Relaxed point defects in CuAlZn6Mg8Se16 (I-42m)

Each is one defect in a periodic cell, named by the atoms that it adds and removes. Nearby atoms may have rearranged, and its site needn't be the most stable one. Unless it was free, the lattice is the bulk crystal's, which may come from another functional.

Li in place of one Mg atom (Al2Cu2LiMg15Se32Zn12, charge +1), loosely relaxed in r2SCAN:
64
Lattice="11.5782 0 0 0 -11.5782 0 0 0 -11.6458" pbc="T T T"
Zn 8.706 -8.711 -11.62
Zn 3.08 -8.557 -11.626
Zn 0.022 -5.789 -11.633
Zn 2.917 -2.867 -11.63
Se 7.223 -10.137 -10.278
Se 10.155 -7.269 -10.253
Se 4.456 -7.006 -10.294
Se 7.26 -4.385 -10.293
Se 1.448 -4.316 -10.281
Se 4.41 -1.505 -10.304
Se 10.111 -1.478 -10.236
Se 2.069 -9.845 -9.721
Mg 5.792 -8.627 -8.827
Li 2.854 -0.482 -8.773
Mg 8.692 -0.004 -8.783
Mg 0.04 -8.609 -8.659
Mg 8.642 -5.912 -8.679
Mg 2.888 -5.659 -8.677
Mg 5.732 -2.949 -8.729
Mg 11.52 -2.937 -8.736
Se 3.67 -9.846 -7.875
Se 7.264 -1.475 -7.252
Se 10.192 -10.19 -7.186
Se 7.177 -7.329 -7.177
Se 1.304 -7.012 -7.186
Se 10.055 -4.36 -7.209
Se 4.358 -4.332 -7.144
Se 1.356 -1.497 -7.13
Zn 2.713 -8.521 -5.942
Zn 8.689 -8.661 -5.842
Cu 5.785 -5.821 -5.809
Zn 2.876 -2.97 -5.809
Zn 8.647 -2.956 -5.809
Al 11.576 -0.059 -5.814
Zn 11.472 -5.677 -5.714
Zn 6.146 -0.377 -5.481
Se 4.308 -7.333 -4.566
Se 1.402 -10.161 -4.507
Se 7.205 -4.361 -4.472
Se 7.278 -10.142 -4.414
Se 10.114 -7.259 -4.401
Se 1.441 -4.344 -4.352
Se 4.302 -1.433 -4.42
Se 10.151 -1.423 -4.428
Mg 5.723 -8.682 -2.976
Mg 2.917 -5.918 -2.984
Mg 8.672 -5.729 -2.953
Mg 5.822 -2.916 -2.95
Mg 2.894 -11.528 -2.868
Mg 11.571 -8.695 -2.876
Mg 8.749 -11.527 -2.814
Mg 0.06 -2.861 -2.82
Se 4.378 -10.108 -1.357
Se 7.206 -7.208 -1.395
Se 4.374 -4.401 -1.428
Se 10.148 -4.36 -1.385
Se 7.263 -1.47 -1.418
Se 1.514 -1.411 -1.357
Se 10.182 -10.1 -1.317
Se 1.487 -7.286 -1.334
Cu 11.273 -0.357 -0.309
Al 5.86 -5.71 -0.071
Zn 8.738 -2.873 -0.019
Zn 5.811 -0.057 -0.01

Li in place of one Mg atom (Al4Cu4LiMg31Se64Zn24, charge -1), relaxed in r2SCAN:
128
Lattice="-11.5782 11.5782 0 11.5782 11.5782 0 0 11.5782 -11.6458" pbc="T T T"
Cu 0.024 11.61 -11.622
Zn -2.849 14.433 -11.632
Zn 2.807 14.388 -11.636
Al 5.775 17.357 -11.636
Zn -8.692 20.34 -11.611
Zn 2.856 20.289 -11.639
Zn -5.829 23.12 -11.62
Zn -2.869 26.011 -11.63
Zn 0.001 28.953 -11.644
Se 1.476 12.978 -10.263
Se 4.374 15.95 -10.284
Se -4.386 18.775 -10.276
Se 1.448 18.805 -10.255
Se 7.192 18.772 -10.283
Se -1.452 21.71 -10.292
Se 4.343 21.705 -10.258
Se 10.134 21.71 -10.3
Se -4.357 24.609 -10.261
Se 1.444 24.607 -10.293
Se 7.231 24.606 -10.253
Se -1.456 27.506 -10.259
Se 4.379 27.544 -10.281
Se 1.445 30.397 -10.264
Se -1.45 15.917 -10.246
Se -7.261 21.731 -10.24
Mg -0.013 8.736 -8.762
Li 2.881 11.612 -8.772
Mg 0.088 14.427 -8.807
Mg -0.053 20.268 -8.783
Mg -2.906 23.109 -8.783
Mg 8.712 23.114 -8.779
Mg 2.883 23.205 -8.781
Mg 0.043 26.049 -8.78
Mg 5.797 14.444 -8.666
Mg -5.741 14.488 -8.691
Mg -2.905 17.319 -8.693
Mg 8.672 17.323 -8.687
Mg -8.677 17.438 -8.691
Mg 2.901 17.396 -8.69
Mg -5.872 20.289 -8.712
Mg 5.743 20.253 -8.69
Se 1.421 10.195 -7.19
Se -1.4 12.986 -7.185
Se 4.304 12.987 -7.236
Se -4.341 15.921 -7.173
Se 1.443 15.909 -7.207
Se 7.227 15.918 -7.192
Se -7.235 18.823 -7.173
Se -1.443 18.814 -7.212
Se 4.341 18.811 -7.183
Se 10.139 18.826 -7.227
Se -4.344 21.714 -7.209
Se 1.404 21.749 -7.188
Se 7.245 21.714 -7.218
Se -1.413 24.567 -7.192
Se 4.34 24.598 -7.214
Se 1.444 27.5 -7.217
Zn 5.751 11.617 -5.853
Zn 2.975 14.477 -5.862
Zn -0.002 5.803 -5.825
Zn -5.785 11.571 -5.819
Al 0.018 11.552 -5.833
Zn -8.652 14.51 -5.833
Zn -2.921 14.497 -5.817
Zn 8.631 14.516 -5.812
Cu -5.794 17.371 -5.824
Zn 0.004 17.354 -5.827
Cu 5.789 17.36 -5.825
Zn -2.94 20.225 -5.844
Zn 2.931 20.217 -5.807
Zn 8.659 20.225 -5.834
Zn -8.683 20.264 -5.843
Al -0.008 23.159 -5.824
Se 1.405 12.986 -4.457
Se -7.237 15.922 -4.47
Se 4.341 15.927 -4.464
Se -4.344 18.812 -4.465
Se 7.236 18.814 -4.473
Se -1.413 21.748 -4.459
Se 1.4 24.565 -4.457
Se 1.439 7.242 -4.431
Se 4.337 10.136 -4.433
Se -1.417 10.171 -4.447
Se -4.341 13.023 -4.43
Se 7.239 13.024 -4.43
Se -1.449 15.917 -4.428
Se 10.131 15.921 -4.439
Se 1.436 18.815 -4.431
Se 4.334 21.712 -4.431
Mg -5.737 8.674 -2.954
Mg -5.847 14.477 -2.952
Mg 5.744 14.49 -2.963
Mg -8.684 17.323 -2.961
Mg 2.907 17.322 -2.956
Mg -2.909 17.413 -2.956
Mg 8.675 17.418 -2.959
Mg -5.751 20.26 -2.966
Mg 0.042 8.692 -2.87
Mg -8.696 11.533 -2.851
Mg 2.883 11.533 -2.88
Mg -2.888 11.625 -2.864
Mg 8.685 11.632 -2.87
Mg -0.042 14.457 -2.876
Mg 11.523 14.473 -2.863
Mg 0.048 20.276 -2.864
Se 1.449 4.349 -1.399
Se -1.451 7.228 -1.389
Se 4.384 7.194 -1.371
Se -4.344 10.128 -1.395
Se 1.446 10.132 -1.355
Se 7.231 10.124 -1.393
Se -7.232 13.03 -1.395
Se -1.448 13.031 -1.357
Se 4.348 13.032 -1.394
Se 10.127 13.023 -1.362
Se 1.446 15.927 -1.395
Se -4.387 15.965 -1.367
Se 7.201 15.961 -1.365
Se -1.455 18.808 -1.396
Se 4.384 18.773 -1.369
Se 1.437 21.709 -1.357
Al -5.786 5.795 -0.004
Zn -0.003 5.772 -0.001
Zn -2.868 8.715 -0.016
Cu -0.004 11.576 -0.001
Zn 5.792 11.579 -0.005
Zn 2.86 14.442 -0.018
Zn -2.856 20.297 -0.007
